Relaxed crystal structures

HfTeSe (P2/m), relaxed in r2SCAN:
{"group": "P2/m", "cell": {"a": 6.714, "b": 3.879, "c": 6.866, "beta": 86.94}, "sites": [["Hf", "1a", 0, 0, 0], ["Hf", "1e", 0.5, 0.5, 0], ["Se", "2n", 0.8205, 0.5, 0.2154], ["Te", "2m", 0.3198, 0, 0.2648]]}

Hf2TeSe3 (Pm), relaxed in r2SCAN:
{"group": "Pm", "cell": {"a": 6.621, "b": 3.826, "c": 6.713, "beta": 89.76}, "sites": [["Hf", "1a", 0, 0, 0], ["Hf", "1b", 0.5082, 0.5, -0.0026], ["Se", "1b", 0.8369, 0.5, 0.2278], ["Se", "1b", 0.1731, 0.5, 0.7768], ["Se", "1a", 0.6702, 0, 0.7722], ["Te", "1a", 0.336, 0, 0.2721]]}

Hf4Te3Se5 (Pm), relaxed in r2SCAN:
{"group": "Pm", "cell": {"a": 13.335, "b": 3.853, "c": 6.817, "beta": 87.9}, "sites": [["Hf", "1a", 0, 0, 0], ["Hf", "1b", 0.2527, 0.5, -0.0067], ["Hf", "1a", 0.5052, 0, -0.0018], ["Hf", "1b", 0.7566, 0.5, 0.0021], ["Se", "1b", 0.4153, 0.5, 0.2129], ["Se", "1b", 0.9168, 0.5, 0.2262], ["Se", "1b", 0.0875, 0.5, 0.7799], ["Se", "1b", 0.5957, 0.5, 0.7815], ["Te", "1a", 0.1656, 0, 0.262], ["Te", "1a", 0.6652, 0, 0.2706], ["Te", "1a", 0.3427, 0, 0.7283], ["Se", "1a", 0.8392, 0, 0.7793]]}

Hf2TeSe2S (P2/m), relaxed in r2SCAN:
{"group": "P2/m", "cell": {"a": 13.131, "b": 3.79, "c": 6.783, "beta": 87.63}, "sites": [["Hf", "1a", 0, 0, 0], ["Hf", "2n", 0.2574, 0.5, -0.0002], ["Hf", "1d", 0.5, 0, 0], ["Te", "2n", 0.9074, 0.5, 0.2697], ["Se", "2m", 0.1644, 0, 0.2218], ["Se", "2n", 0.4157, 0.5, 0.2332], ["S", "2m", 0.6589, 0, 0.2007]]}

Hf4Te3Se5 (P3m1), relaxed in r2SCAN:
{"group": "P3m1", "cell": {"a": 7.707, "c": 6.759}, "sites": [["Hf", "1a", 0, 0, 0], ["Hf", "3d", 0.4978, 0.5022, -0.0015], ["Se", "3d", 0.1658, 0.8342, 0.219], ["Se", "1c", "2/3", "1/3", 0.2144], ["Te", "3d", 0.8331, 0.1669, 0.7281], ["Se", "1b", "1/3", "2/3", 0.7723]]}

Hf4Te3Se3S2 (P3m1), relaxed in r2SCAN:
{"group": "P3m1", "cell": {"a": 7.637, "c": 6.766}, "sites": [["Hf", "1a", 0, 0, 0], ["Hf", "3d", 0.498, 0.502, -0.0002], ["Se", "3d", 0.165, 0.835, 0.223], ["S", "1c", "2/3", "1/3", 0.1885], ["Te", "3d", 0.8331, 0.1669, 0.7258], ["S", "1b", "1/3", "2/3", 0.8026]]}

Hf4Te3Se5 (R3m), relaxed in r2SCAN:
{"group": "R3m", "cell": {"a": 7.806, "c": 19.359}, "sites": [["Hf", "3a", 0, 0, 0], ["Hf", "9b", 0.4972, 0.5028, 0.5083], ["Te", "9b", 0.174, 0.826, 0.0865], ["Se", "9b", 0.8386, 0.1614, 0.9209], ["Se", "3a", 0, 0, 0.763], ["Se", "3a", 0, 0, 0.2473]]}
